Relaxed crystal structures

VCuSi (P63/mmc), relaxed in r2SCAN:
{"group": "P6_3/mmc", "cell": {"a": 4.046, "c": 5.411}, "sites": [["V", "2a", 0, 0, 0], ["Cu", "2c", "1/3", "2/3", 0.25], ["Si", "2d", "1/3", "2/3", 0.75]]}

VCuSi (Pnma), relaxed in r2SCAN:
{"group": "Pnma", "cell": {"a": 6.076, "b": 3.512, "c": 7.126}, "sites": [["V", "4c", 0.0263, 0.25, 0.1611], ["Cu", "4c", 0.1435, 0.25, 0.559], ["Si", "4c", 0.7665, 0.25, 0.6374]]}

VCuSi (P-62m), relaxed in r2SCAN:
{"group": "P-62m", "cell": {"a": 6.049, "c": 3.667}, "sites": [["V", "3g", 0.576, 0, 0.5], ["Cu", "3f", 0.2461, 0, 0], ["Si", "2c", "1/3", "2/3", 0], ["Si", "1b", 0, 0, 0.5]]}

VCuSi (Pnma), relaxed in r2SCAN:
{"group": "Pnma", "cell": {"a": 6.005, "b": 3.664, "c": 7.071}, "sites": [["V", "4c", 0.0271, 0.25, 0.1792], ["Cu", "4c", 0.1429, 0.25, 0.5572], ["Si", "4c", 0.7521, 0.25, 0.6266]]}

VCuSi (C2/c), relaxed in r2SCAN:
{"group": "C2/c", "cell": {"a": 51.188, "b": 7.377, "c": 4.783, "beta": 93.3}, "sites": [["V", "8f", 0.1135, 0.0001, 0.4184], ["V", "8f", 0.1286, 0.3845, 0.673], ["V", "8f", 0.1517, 0.2469, 0.19], ["V", "8f", 0.1926, 0.2465, 0.7146], ["V", "8f", 0.2167, 0.385, 0.2295], ["V", "8f", 0.2309, 0.0001, 0.4883], ["Cu", "4e", 0, 0.2445, 0.25], ["Cu", "4e", 0, 0.5947, 0.25], ["Cu", "8f", 0.0215, 0.0568, 0.8971], ["Cu", "8f", 0.0381, 0.3902, 0.0715], ["Cu", "8f", 0.0404, 0.2657, 0.5579], ["Cu", "8f", 0.0656, 0.0929, 0.1618], ["Cu", "8f", 0.0785, 0.496, 0.3829], ["Si", "8f", 0.0839, 0.2127, 0.6523], ["Si", "8f", 0.1057, 0.2984, 0.1556], ["Si", "8f", 0.1525, 0.0892, 0.6913], ["Si", "8f", 0.1724, 0.5002, 0.4521], ["Si", "8f", 0.1918, 0.0909, 0.2142], ["Si", "8f", 0.2388, 0.2988, 0.7433]]}

VCuSi (Pnma), relaxed in r2SCAN:
{"group": "Pnma", "cell": {"a": 12.167, "b": 3.452, "c": 7.219}, "sites": [["V", "4c", 0.0984, 0.75, 0.454], ["V", "4c", 0.1402, 0.25, 0.7651], ["Cu", "4c", 0.0654, 0.75, 0.0546], ["Cu", "4c", 0.1993, 0.25, 0.1625], ["Si", "4c", 0.0075, 0.25, 0.2528], ["Si", "4c", 0.2493, 0.75, 0.9642]]}

VCuSi (Pmma), relaxed in r2SCAN:
{"group": "Pmma", "cell": {"a": 3.565, "b": 3.333, "c": 12.75}, "sites": [["Si", "2e", 0.25, 0, 0.0592], ["V", "2f", 0.75, 0.5, 0.099], ["V", "2e", 0.25, 0, 0.2481], ["Si", "2f", 0.75, 0.5, 0.2942], ["Cu", "2e", 0.75, 0, 0.4278], ["Cu", "2f", 0.25, 0.5, 0.4212]]}

VCuSi (I4/mmm), relaxed in r2SCAN:
{"group": "I4/mmm", "cell": {"a": 3.442, "c": 12.717}, "sites": [["Cu", "4c", 0, 0.5, 0], ["Si", "4e", 0, 0, 0.1311], ["V", "4e", 0, 0, 0.3217]]}

VCuSi (P21/c), relaxed in r2SCAN:
{"group": "P2_1/c", "cell": {"a": 12.683, "b": 7.345, "c": 4.848, "beta": 99.33}, "sites": [["V", "4e", 0.0855, 0.2503, 0.0368], ["V", "4e", 0.1255, 0.6288, 0.3027], ["V", "4e", 0.234, 0.0149, 0.3511], ["Cu", "4e", 0.4016, 0.2061, 0.2197], ["Cu", "4e", 0.4124, 0.5328, 0.3618], ["Cu", "4e", 0.4419, 0.6235, 0.889], ["Si", "4e", 0.0451, 0.5505, 0.7682], ["Si", "4e", 0.2503, 0.1404, 0.8596], ["Si", "4e", 0.2905, 0.7447, 0.6069]]}

V12Cu12Si11 (C2/c), no spin, relaxed in r2SCAN:
{"group": "C2/c", "cell": {"a": 48.705, "b": 7.395, "c": 4.83, "beta": 88.57}, "sites": [["Si", "4e", 0, -0.0001, 0.25], ["V", "8f", 0.0215, 0.7468, 0.9946], ["Si", "8f", 0.0205, 0.4094, 0.9947], ["V", "8f", 0.0465, 0.1141, 0.9888], ["V", "8f", 0.0614, 0.5001, 0.2338], ["Si", "8f", 0.0696, 0.8028, 0.9826], ["Si", "8f", 0.0927, 0.2956, 0.9753], ["V", "8f", 0.103, 0.0007, 0.2238], ["V", "8f", 0.1139, 0.3753, 0.4704], ["V", "8f", 0.1412, 0.7646, 0.4679], ["Si", "8f", 0.1456, 0.8973, 0.9687], ["Si", "8f", 0.1557, 0.495, 0.6968], ["Cu", "8f", 0.1857, 0.9608, 0.2611], ["Cu", "8f", 0.1859, 0.2849, 0.3999], ["Cu", "8f", 0.1937, 0.3661, 0.912], ["Cu", "8f", 0.2325, 0.5368, 0.702], ["Cu", "8f", 0.2289, 0.2051, 0.6092], ["Cu", "8f", 0.2277, 0.135, 0.1053]]}

V12Cu6Si11 (C2/c), no spin, relaxed in r2SCAN:
{"group": "C2/c", "cell": {"a": 40.84, "b": 7.397, "c": 4.825, "beta": 88.87}, "sites": [["Si", "4e", 0, -0.0001, 0.25], ["V", "8f", 0.0256, 0.7468, 0.9957], ["Si", "8f", 0.0245, 0.4094, 0.9959], ["V", "8f", 0.0554, 0.1142, 0.9909], ["V", "8f", 0.0732, 0.5, 0.2372], ["Si", "8f", 0.0831, 0.8027, 0.9862], ["Si", "8f", 0.1106, 0.2956, 0.9805], ["V", "8f", 0.1229, 0.0004, 0.2294], ["V", "8f", 0.1357, 0.3764, 0.4765], ["V", "8f", 0.1686, 0.7643, 0.4741], ["Si", "8f", 0.1736, 0.8943, 0.9753], ["Si", "8f", 0.186, 0.4952, 0.7039], ["Cu", "8f", 0.2201, 0.9556, 0.2667], ["Cu", "8f", 0.2229, 0.2824, 0.4043], ["Cu", "8f", 0.2322, 0.3734, 0.9159]]}
